Relaxed structures: C2/m Ti8Se3(001) on P-4m2 Ga2AsP(100) [zincblende (110)]

2 cells of Ti8Se3(001) on 4 of Ga2AsP(100), with [010] along [011]; the film is strained by +2.0% and −2.2% in the plane and +0.3% along its normal. The learned potential PET-MAD placed the film on the substrate, for up to three pairs of terminations. DFT then relaxed up to 6 Å on each side of the interface, with the rest of the substrate held and the rest of the film rigid, and the same atoms of each slab alone.

The interface (24 As, 48 Ga, 24 P, 24 Se and 64 Ti atoms), relaxed in r2SCAN+rVV10:
184
Lattice="3.9122 5.5611 0 -11.7367 5.5611 0 0 0 53.76" pbc="T T F"
As 0 0.17 7.419
As -7.824 5.731 7.419
As -3.912 5.731 7.419
As 0 5.731 7.419
Ga -5.869 4.547 8.154
Ga -1.957 4.547 8.154
Ga 1.956 4.547 8.154
Ga -5.869 10.108 8.154
Ga 0.007 1.435 9.541
Ga -7.818 6.996 9.541
Ga -3.906 6.996 9.541
Ga 0.007 6.996 9.541
P -5.863 2.784 9.688
P -1.951 2.784 9.688
P -9.775 8.345 9.688
P -5.863 8.345 9.688
As 0.004 0.038 11.58
Ga -5.864 4.15 11.638
Ga -1.952 4.15 11.638
Ga 1.96 4.15 11.638
As -7.821 5.599 11.58
As -3.908 5.599 11.58
As 0.004 5.599 11.58
Ga -5.864 9.711 11.638
Ga 0 1.439 13.566
P -5.868 2.781 13.566
P -1.956 2.781 13.566
P 1.956 2.781 13.566
Ga -7.825 7 13.566
Ga -3.912 7 13.566
Ga 0 7 13.566
P -5.868 8.342 13.566
As 0 0 15.522
Ga -5.868 4.122 15.522
Ga -1.956 4.122 15.522
Ga 1.956 4.122 15.522
As -7.825 5.561 15.522
As -3.912 5.561 15.522
As 0 5.561 15.522
Ga -5.868 9.683 15.522
Ga 0 1.439 17.478
P -5.868 2.781 17.478
P -1.956 2.781 17.478
P 1.956 2.781 17.478
Ga -7.825 7 17.478
Ga -3.912 7 17.478
Ga 0 7 17.478
P -5.868 8.342 17.478
As 0 0 19.434
Ga -5.868 4.122 19.434
Ga -1.956 4.122 19.434
Ga 1.956 4.122 19.434
As -7.825 5.561 19.434
As -3.912 5.561 19.434
As 0 5.561 19.434
Ga -5.868 9.683 19.434
Ga 0 1.439 21.39
P -5.868 2.781 21.39
P -1.956 2.781 21.39
P 1.956 2.781 21.39
Ga -7.825 7 21.39
Ga -3.912 7 21.39
Ga 0 7 21.39
P -5.868 8.342 21.39
As 0 0 23.346
Ga -5.868 4.122 23.346
Ga -1.956 4.122 23.346
Ga 1.956 4.122 23.346
As -7.825 5.561 23.346
As -3.912 5.561 23.346
As 0 5.561 23.346
Ga -5.868 9.683 23.346
P -1.874 2.72 25.264
Ga -7.851 7.026 25.302
Ga -3.949 7.018 25.261
Ga 0.014 7.053 25.259
P -1.996 8.328 25.263
P -5.891 8.364 25.285
Ga 0.064 1.371 25.369
P 1.95 2.83 25.388
As -3.896 5.35 26.992
Ga -5.948 4.093 27.211
Ga -1.87 4.093 27.159
As -0.002 5.689 27.236
Ga -5.827 9.71 27.24
As -7.843 5.669 27.319
Ga 1.909 4.206 27.407
As 0.019 0.055 27.477
P -5.25 8.11 28.931
Ga -3.587 6.297 29.14
Ga -7.926 7.427 29.135
P -2.226 8.305 29.139
Ga 0.129 7.03 29.264
P -1.846 3.35 29.413
Ga -0.13 1.432 29.591
P 1.823 3.201 29.634
Ti -5.973 6.716 30.822
Ti -4.054 9.231 30.8
Ti -0.187 4.693 31.166
Ti -3.145 4.649 31.258
Ti -1.381 7.391 31.32
Ti -2.174 1.877 31.374
Se -8.534 6.124 31.358
Se -6.716 9.1 31.452
Se -5.66 4.337 31.926
Ti 2.796 4.77 31.869
Ti 0.987 2.007 32.022
Se -3.798 7.088 32.086
Ti -9.816 4.97 33.338
Ti -7.833 7.744 33.283
Ti -1.133 3.364 33.411
Ti 0.808 6.075 33.428
Ti -3.998 3.187 33.623
Ti -2.095 5.97 33.679
Ti -5.038 5.833 33.898
Ti -3.031 8.658 33.889
Ti -0.323 0.776 34.164
Ti 1.686 3.577 34.197
Se -7.563 5.483 34.502
Se -5.606 8.26 34.511
Se -2.346 2.14 35.374
Se -0.395 4.922 35.392
Ti -9.661 6.839 35.519
Ti -7.682 9.621 35.548
Ti -2.927 4.543 36.041
Ti -0.971 7.334 36.035
Ti -5.84 4.362 36.169
Ti -3.884 7.143 36.169
Ti -8.709 4.156 36.413
Ti -6.752 6.937 36.413
Ti -0.114 2.748 36.654
Ti 1.843 5.528 36.654
Ti -10.971 5.687 37.586
Ti -9.014 8.468 37.586
Se -4.231 3.379 37.99
Se -2.275 6.159 37.99
Ti -8.172 5.866 38.505
Ti -6.216 8.647 38.505
Se -1.308 1.459 38.587
Se 0.648 4.239 38.587
Ti -4.868 5.794 38.553
Ti -2.912 8.574 38.553
Ti -1.936 3.899 39.155
Ti 0.02 6.679 39.155
Ti 0.881 2.061 39.997
Ti 2.837 4.842 39.997
Se -10.162 5.141 40.073
Se -8.205 7.921 40.073
Se -6.603 4.871 40.328
Se -4.646 7.652 40.328
Ti -4.41 3.469 40.673
Ti -2.454 6.249 40.673
Ti -1.945 1.878 41.087
Ti 0.011 4.659 41.087
Ti -8.394 5.995 41.785
Ti -6.438 8.776 41.785
Ti -5.082 5.881 42.147
Ti -3.125 8.662 42.147
Ti -11.279 5.818 42.361
Ti -9.323 8.598 42.361
Ti -2.376 4.175 42.522
Ti -0.42 6.956 42.522
Se -0.098 2.688 42.633
Se 1.858 5.468 42.633
Se -6.92 5.035 43.839
Se -4.964 7.815 43.839
Ti -4.672 3.643 43.859
Ti -2.716 6.424 43.859
Ti -9.442 4.691 44.074
Ti -7.486 7.471 44.074
Ti -1.933 1.875 44.308
Ti 0.023 4.655 44.308
Ti -10.402 7.336 44.77
Ti -8.446 10.117 44.77
Ti -2.551 4.315 45.511
Ti -5.106 5.844 45.475
Ti -0.595 7.095 45.511
Ti -3.149 8.624 45.475
Se -0.523 2.974 46.148
Se 1.433 5.754 46.148
Ti -7.925 5.663 46.162
Ti -5.969 8.444 46.162
Se -10.47 5.345 46.408
Se -8.514 8.126 46.408

The strained slab of C2/m Ti8Se3(001) alone (24 Se and 64 Ti atoms), relaxed in r2SCAN+rVV10:
88
Lattice="3.9122 5.5611 0 -11.7367 5.5611 0 0 0 28.8" pbc="T T F"
Se -8.733 6.354 6.73
Se -6.777 9.135 6.73
Ti -8.127 3.887 6.899
Ti -6.171 6.668 6.899
Ti -1.932 1.879 7.051
Ti -2.876 4.477 7.131
Ti 0.024 4.66 7.051
Ti -0.919 7.257 7.131
Se -5.568 4.216 7.325
Se -3.612 6.997 7.325
Ti 0.959 2.071 7.843
Ti 2.915 4.851 7.843
Ti -9.794 4.993 8.785
Ti -7.838 7.774 8.785
Ti -1.125 3.406 9.106
Ti 0.832 6.186 9.106
Ti -4.037 3.252 9.287
Ti -5.035 5.896 9.329
Ti -2.081 6.032 9.287
Ti -3.079 8.676 9.329
Ti -0.262 0.843 9.902
Ti 1.694 3.623 9.902
Se -7.555 5.512 10.059
Se -5.598 8.293 10.059
Se -2.362 2.21 11.031
Se -0.406 4.991 11.031
Ti -9.612 6.861 11.138
Ti -7.656 9.642 11.138
Ti -2.937 4.608 11.645
Ti -0.981 7.389 11.645
Ti -5.84 4.409 11.749
Ti -3.884 7.19 11.749
Ti -8.708 4.203 11.994
Ti -6.752 6.984 11.994
Ti -0.113 2.795 12.235
Ti 1.843 5.575 12.235
Ti -10.97 5.734 13.167
Ti -9.014 8.515 13.167
Se -4.231 3.426 13.57
Se -2.275 6.206 13.57
Ti -4.868 5.841 14.134
Ti -8.172 5.913 14.085
Ti -2.912 8.621 14.134
Ti -6.215 8.694 14.085
Se -1.308 1.506 14.168
Se 0.648 4.286 14.168
Ti -1.936 3.946 14.735
Ti 0.021 6.726 14.735
Ti 0.881 2.108 15.577
Ti 2.837 4.889 15.577
Se -10.161 5.188 15.654
Se -8.205 7.968 15.654
Se -6.602 4.918 15.908
Se -4.646 7.699 15.908
Ti -4.41 3.516 16.254
Ti -2.454 6.296 16.254
Ti -1.945 1.925 16.668
Ti 0.011 4.706 16.668
Ti -8.394 6.042 17.366
Ti -6.438 8.823 17.366
Ti -5.081 5.928 17.728
Ti -3.125 8.709 17.728
Ti -11.279 5.865 17.941
Ti -9.322 8.645 17.941
Ti -2.376 4.222 18.102
Ti -0.42 7.003 18.102
Se -0.097 2.735 18.214
Se 1.859 5.515 18.214
Ti -4.672 3.69 19.439
Se -6.92 5.082 19.419
Ti -2.716 6.471 19.439
Se -4.964 7.862 19.419
Ti -9.442 4.738 19.655
Ti -7.486 7.519 19.655
Ti -1.933 1.922 19.889
Ti 0.023 4.702 19.889
Ti -10.402 7.383 20.35
Ti -8.446 10.164 20.35
Ti -2.551 4.362 21.091
Ti -5.105 5.891 21.056
Ti -0.595 7.142 21.091
Ti -3.149 8.671 21.056
Se -0.523 3.021 21.729
Ti -7.925 5.71 21.743
Se 1.433 5.801 21.729
Ti -5.969 8.491 21.743
Se -10.47 5.392 21.989
Se -8.514 8.173 21.989

The interface (24 As, 48 Ga, 24 P, 24 Se and 64 Ti atoms), relaxed in r2SCAN+rVV10:
184
Lattice="3.9122 5.5611 0 -11.7367 5.5611 0 0 0 53.76" pbc="T T F"
P -5.868 2.947 7.436
P -1.956 2.947 7.436
P 1.956 2.947 7.436
P -5.868 8.508 7.436
Ga -0.001 1.808 7.977
Ga -7.826 7.369 7.977
Ga -3.914 7.369 7.977
Ga -0.001 7.369 7.977
Ga -5.863 4.116 9.504
Ga -1.951 4.116 9.504
Ga 1.962 4.116 9.504
As -7.82 5.553 9.547
As -3.907 5.553 9.547
As 0.005 5.553 9.547
Ga -5.863 9.678 9.504
As -7.82 11.114 9.547
Ga 0.002 1.444 11.518
P -5.867 2.796 11.504
P -1.955 2.796 11.504
P 1.958 2.796 11.504
Ga -7.823 7.005 11.518
Ga -3.91 7.005 11.518
Ga 0.002 7.005 11.518
P -5.867 8.357 11.504
As 0 0 13.465
Ga -5.868 4.122 13.465
Ga -1.956 4.122 13.465
Ga 1.956 4.122 13.465
As -7.825 5.561 13.465
As -3.912 5.561 13.465
As 0 5.561 13.465
Ga -5.868 9.683 13.465
Ga 0 1.439 15.421
P -5.868 2.781 15.421
P -1.956 2.781 15.421
P 1.956 2.781 15.421
Ga -7.825 7 15.421
Ga -3.912 7 15.421
Ga 0 7 15.421
P -5.868 8.342 15.421
As 0 0 17.378
Ga -5.868 4.122 17.378
Ga -1.956 4.122 17.378
Ga 1.956 4.122 17.378
As -7.825 5.561 17.378
As -3.912 5.561 17.378
As 0 5.561 17.378
Ga -5.868 9.683 17.378
Ga 0 1.439 19.334
P -5.868 2.781 19.334
P -1.956 2.781 19.334
P 1.956 2.781 19.334
Ga -7.825 7 19.334
Ga -3.912 7 19.334
Ga 0 7 19.334
P -5.868 8.342 19.334
As 0 0 21.29
Ga -5.868 4.122 21.29
Ga -1.956 4.122 21.29
Ga 1.956 4.122 21.29
As -7.825 5.561 21.29
As -3.912 5.561 21.29
As 0 5.561 21.29
Ga -5.868 9.683 21.29
Ga 0 1.439 23.246
P -5.868 2.781 23.246
P -1.956 2.781 23.246
P 1.956 2.781 23.246
Ga -7.825 7 23.246
Ga -3.912 7 23.246
Ga 0 7 23.246
P -5.868 8.342 23.246
Ga -1.99 4.135 25.159
Ga -5.894 4.164 25.172
Ga 1.975 4.169 25.162
As -0.034 5.54 25.17
As -3.933 5.596 25.209
As -7.742 11.064 25.169
As -7.83 5.621 25.301
Ga -5.804 9.629 25.261
P -1.932 2.581 26.9
Ga 0.094 1.427 27.052
P -5.881 2.867 27.145
P 1.976 2.896 27.132
Ga -0.059 6.974 27.115
Ga -3.901 7.062 27.166
Ga -7.855 7.061 27.337
P -5.864 8.411 27.356
As -3.304 5.324 28.854
Ga -5.865 4.44 28.975
Ga -1.687 3.367 29.053
As -0.271 5.516 29.071
Ga 2.056 4.079 29.187
As 0.112 0.56 29.335
Ga -5.99 9.644 29.49
As -7.876 5.908 29.559
Ti -4.023 3.823 30.849
Ti -2.101 6.438 30.859
Ti -1.213 1.828 31.242
Ti -9.957 7.436 31.216
Ti 0.608 4.537 31.312
Ti -8.028 10.136 31.341
Se -6.599 3.3 31.356
Se -4.737 6.23 31.456
Se 0.208 7.041 31.941
Ti -6.947 7.486 31.879
Ti -8.815 4.698 31.998
Se -1.826 4.237 32.062
Ti -5.87 4.881 33.278
Ti -3.941 7.678 33.335
Ti -10.9 6.062 33.407
Ti -8.951 8.792 33.428
Ti 1.885 5.897 33.614
Ti -0.118 3.115 33.658
Ti -3.067 2.984 33.9
Ti -1.069 5.799 33.888
Ti -8.091 6.274 34.18
Ti -6.178 9.048 34.165
Se -3.642 5.405 34.511
Se -1.685 8.188 34.5
Se -10.164 7.628 35.386
Se -8.206 10.411 35.376
Ti -7.694 3.985 35.524
Ti -5.723 6.768 35.543
Ti -0.963 1.695 36.032
Ti 0.993 4.48 36.03
Ti -1.919 4.289 36.167
Ti 0.037 7.069 36.167
Ti -4.787 4.083 36.411
Ti -2.831 6.864 36.411
Ti -9.885 5.455 36.652
Ti -7.929 8.235 36.652
Ti -7.049 5.614 37.584
Ti -5.093 8.395 37.584
Se -0.31 3.305 37.988
Se 1.646 6.086 37.988
Ti -6.207 3.012 38.502
Ti -4.251 5.793 38.502
Ti -2.903 2.939 38.551
Ti -0.947 5.72 38.551
Se -9.124 6.946 38.585
Se -7.168 9.727 38.585
Ti 0.029 1.044 39.153
Ti 1.985 3.825 39.153
Ti -8.891 4.768 39.995
Ti -6.935 7.549 39.995
Se -6.24 5.067 40.071
Se -4.284 7.848 40.071
Se -2.681 4.798 40.326
Se -0.725 7.578 40.326
Ti -0.489 3.395 40.671
Ti 1.467 6.176 40.671
Ti -9.761 7.366 41.085
Ti -7.804 10.146 41.085
Ti -6.429 3.141 41.783
Ti -4.473 5.922 41.783
Ti -3.117 3.027 42.145
Ti -1.16 5.808 42.145
Ti -7.358 5.744 42.358
Ti -5.402 8.525 42.358
Ti -0.411 1.321 42.52
Ti 1.545 4.102 42.52
Se -9.869 5.395 42.631
Se -7.913 8.175 42.631
Se -2.999 4.961 43.837
Se -1.043 7.742 43.837
Ti -0.751 3.57 43.857
Ti 1.205 6.35 43.857
Ti -5.521 4.617 44.072
Ti -3.565 7.398 44.072
Ti -9.749 7.362 44.306
Ti -7.793 10.143 44.306
Ti -8.437 4.482 44.768
Ti -6.481 7.263 44.768
Ti -0.586 1.46 45.508
Ti -3.14 2.99 45.474
Ti 1.37 4.241 45.508
Ti -1.184 5.77 45.474
Se -10.295 5.681 46.146
Se -8.339 8.461 46.146
Ti -4.004 5.59 46.16
Ti -2.048 8.371 46.16
Se -6.549 5.272 46.406
Se -4.593 8.052 46.406

The interface (24 As, 48 Ga, 24 P, 24 Se and 64 Ti atoms), relaxed in r2SCAN+rVV10:
184
Lattice="3.9122 5.5611 0 -11.7367 5.5611 0 0 0 51.84" pbc="T T F"
As 0 0.17 6.524
As -7.824 5.731 6.524
As -3.912 5.731 6.524
As 0 5.731 6.524
Ga -5.869 4.547 7.26
Ga -1.957 4.547 7.26
Ga 1.956 4.547 7.26
Ga -5.869 10.108 7.26
Ga 0.007 1.435 8.646
Ga -7.818 6.996 8.646
Ga -3.906 6.996 8.646
Ga 0.007 6.996 8.646
P -5.863 2.784 8.793
P -1.951 2.784 8.793
P -9.775 8.345 8.793
P -5.863 8.345 8.793
As 0.004 0.038 10.686
Ga -5.864 4.15 10.744
Ga -1.952 4.15 10.744
Ga 1.96 4.15 10.744
As -7.821 5.599 10.686
As -3.908 5.599 10.686
As 0.004 5.599 10.686
Ga -5.864 9.711 10.744
Ga 0 1.439 12.671
P -5.868 2.781 12.671
P -1.956 2.781 12.671
P 1.956 2.781 12.671
Ga -7.825 7 12.671
Ga -3.912 7 12.671
Ga 0 7 12.671
P -5.868 8.342 12.671
As 0 0 14.627
Ga -5.868 4.122 14.627
Ga -1.956 4.122 14.627
Ga 1.956 4.122 14.627
As -7.825 5.561 14.627
As -3.912 5.561 14.627
As 0 5.561 14.627
Ga -5.868 9.683 14.627
Ga 0 1.439 16.583
P -5.868 2.781 16.583
P -1.956 2.781 16.583
P 1.956 2.781 16.583
Ga -7.825 7 16.583
Ga -3.912 7 16.583
Ga 0 7 16.583
P -5.868 8.342 16.583
As 0 0 18.54
Ga -5.868 4.122 18.54
Ga -1.956 4.122 18.54
Ga 1.956 4.122 18.54
As -7.825 5.561 18.54
As -3.912 5.561 18.54
As 0 5.561 18.54
Ga -5.868 9.683 18.54
Ga 0 1.439 20.496
P -5.868 2.781 20.496
P -1.956 2.781 20.496
P 1.956 2.781 20.496
Ga -7.825 7 20.496
Ga -3.912 7 20.496
Ga 0 7 20.496
P -5.868 8.342 20.496
As 0 0 22.452
Ga -5.868 4.122 22.452
Ga -1.956 4.122 22.452
Ga 1.956 4.122 22.452
As -7.825 5.561 22.452
As -3.912 5.561 22.452
As 0 5.561 22.452
Ga -5.868 9.683 22.452
Ga -0.03 1.44 24.409
P -1.959 2.795 24.381
Ga -7.798 7.005 24.402
Ga -0.018 7.029 24.439
P -9.783 8.327 24.379
P -5.857 8.342 24.362
P -2.001 8.325 24.426
Ga -3.92 6.918 24.465
Ga 1.899 4.314 26.151
Ga -5.979 9.835 26.189
Ga -5.862 4.025 26.44
As -3.8 5.316 26.406
As -7.83 5.539 26.394
As -0.084 0.187 26.484
Ga -1.743 3.856 26.51
As -0.054 5.666 26.465
Ga -7.903 7.468 27.839
Ga -3.992 7.083 28.011
P -5.84 8.497 28.035
Ga -0.957 2.079 28.185
P 1.813 3.166 28.212
P -1.774 8.045 28.391
Ga 0.196 6.545 28.826
P -2.296 4.156 29.93
Ti 2.853 4.752 30.05
Ti 0.986 2.021 30.252
Se -10.236 5.133 30.271
Ti -4.554 3.352 30.426
Ti -2.423 6.465 30.442
Se -6.574 4.878 30.536
Se -8.129 7.866 30.493
Se -4.644 7.587 30.662
Ti -1.928 1.888 30.794
Ti -0.075 4.649 30.882
Ti -8.427 5.94 32.049
Ti -6.437 8.814 32.076
Ti -5.065 5.818 32.347
Ti -3.032 8.623 32.311
Ti -2.462 4.224 32.493
Se 1.699 5.555 32.539
Ti -11.398 5.843 32.514
Ti -0.541 6.99 32.515
Ti -9.436 8.671 32.525
Se -0.229 2.741 32.62
Se -6.878 5.016 33.998
Se -4.911 7.806 33.998
Ti -4.585 3.55 34.145
Ti -2.64 6.32 34.163
Ti -9.401 4.682 34.3
Ti -7.426 7.444 34.317
Ti -2.035 1.893 34.371
Ti -0.069 4.682 34.38
Ti -10.357 7.295 34.749
Ti -8.397 10.062 34.749
Ti -5.074 5.858 35.524
Ti -3.117 8.639 35.524
Ti -2.599 4.254 35.935
Ti -0.643 7.035 35.935
Se -0.406 2.848 36.279
Se 1.55 5.629 36.279
Se -10.537 5.37 36.535
Se -8.581 8.151 36.535
Ti -7.886 5.668 36.619
Ti -5.93 8.448 36.619
Ti -5.072 3.827 37.453
Ti -3.116 6.607 37.453
Se -5.698 6.267 38.028
Se -3.742 9.047 38.028
Ti -2.14 1.933 38.051
Ti 1.163 1.862 38.105
Ti 3.119 4.643 38.105
Ti -0.184 4.714 38.051
Se -2.776 4.347 38.617
Se -0.819 7.128 38.617
Ti -9.728 4.818 39.025
Ti -7.772 7.598 39.025
Ti -6.897 4.976 39.963
Ti -4.941 7.756 39.963
Ti -0.254 0.783 40.196
Ti 1.702 3.564 40.196
Ti -1.159 3.356 40.435
Ti 0.797 6.136 40.435
Ti -4.08 3.165 40.555
Ti -2.123 5.946 40.555
Ti -9.166 6.485 41.066
Ti -7.21 9.265 41.066
Se -4.654 5.569 41.165
Se -2.698 8.349 41.165
Se 0.527 2.268 42.12
Se 2.483 5.049 42.12
Ti -8.68 4.125 42.241
Ti -6.723 6.906 42.241
Ti -1.994 1.892 42.829
Ti -0.037 4.673 42.829
Ti -2.942 4.518 42.853
Ti -0.986 7.299 42.853
Ti -5.861 4.349 43.062
Ti -3.904 7.13 43.062
Ti -10.925 5.563 43.352
Ti -8.969 8.344 43.352
Ti -7.987 5.687 44.333
Ti -6.03 8.467 44.333
Se -1.44 3.561 44.885
Se 0.517 6.342 44.885
Ti -4.107 3.302 44.975
Ti -2.151 6.082 44.975
Ti -5.101 5.909 45.152
Ti -3.145 8.689 45.152
Ti -0.846 1.104 45.256
Ti 1.11 3.884 45.256
Se -10.01 6.963 45.382
Se -8.054 9.744 45.382

The strained slab of C2/m Ti8Se3(001) alone (24 Se and 64 Ti atoms), relaxed in r2SCAN+rVV10:
88
Lattice="3.9122 5.5611 0 -11.7367 5.5611 0 0 0 28.8" pbc="T T F"
Se -10.309 5.196 6.782
Se -8.353 7.977 6.782
Ti 0.806 2.105 7.032
Ti 2.762 4.886 7.031
Se -6.599 4.824 7.052
Se -4.644 7.603 7.052
Ti -2.011 1.939 7.727
Ti -4.58 3.492 7.726
Ti -0.058 4.715 7.727
Ti -2.624 6.271 7.726
Ti -8.423 5.998 8.502
Ti -6.467 8.778 8.502
Ti -5.171 5.909 8.911
Ti -3.214 8.689 8.911
Ti -11.366 5.865 9.114
Ti -9.409 8.647 9.114
Se -0.187 2.737 9.357
Ti -2.4 4.12 9.394
Se 1.768 5.519 9.354
Ti -0.445 6.901 9.392
Ti -4.734 3.609 10.64
Se -6.965 5.07 10.596
Ti -2.778 6.389 10.64
Se -5.009 7.851 10.596
Ti -9.465 4.718 10.861
Ti -7.509 7.499 10.861
Ti -1.962 1.847 11.084
Ti -0.005 4.628 11.084
Ti -10.381 7.298 11.389
Ti -8.425 10.078 11.389
Ti -5.106 5.864 12.133
Ti -3.15 8.645 12.133
Ti -2.631 4.261 12.544
Ti -0.675 7.041 12.544
Se -0.438 2.854 12.889
Se 1.518 5.635 12.889
Se -10.569 5.377 13.144
Se -8.613 8.157 13.144
Ti -7.919 5.674 13.228
Ti -5.963 8.455 13.228
Ti -5.105 3.833 14.062
Ti -3.148 6.614 14.062
Se -5.73 6.273 14.637
Se -3.774 9.054 14.637
Ti -2.173 1.94 14.66
Ti 1.13 1.868 14.714
Ti 3.086 4.649 14.714
Ti -0.217 4.72 14.66
Se -2.808 4.354 15.226
Se -0.852 7.134 15.226
Ti -9.761 4.824 15.633
Ti -7.805 7.605 15.633
Ti -6.929 4.982 16.572
Ti -4.973 7.763 16.572
Ti -0.286 0.79 16.805
Ti 1.67 3.571 16.805
Ti -1.192 3.362 17.044
Ti 0.765 6.143 17.044
Ti -4.112 3.171 17.164
Ti -2.156 5.952 17.164
Ti -9.198 6.491 17.675
Ti -7.242 9.271 17.675
Se -4.686 5.575 17.774
Se -2.73 8.356 17.774
Se 0.494 2.275 18.729
Se 2.45 5.055 18.729
Ti -8.712 4.131 18.85
Ti -6.756 6.912 18.85
Ti -2.026 1.898 19.438
Ti -0.07 4.679 19.438
Ti -2.974 4.525 19.462
Ti -1.018 7.305 19.462
Ti -5.893 4.356 19.671
Ti -3.937 7.136 19.671
Ti -10.958 5.57 19.961
Ti -9.002 8.35 19.961
Ti -8.019 5.693 20.942
Ti -6.063 8.474 20.942
Se -1.472 3.567 21.494
Se 0.484 6.348 21.494
Ti -4.139 3.308 21.584
Ti -2.183 6.089 21.584
Ti -5.134 5.915 21.761
Ti -3.178 8.696 21.761
Ti -0.878 1.11 21.865
Ti 1.078 3.891 21.865
Se -10.043 6.969 21.991
Se -8.087 9.75 21.991
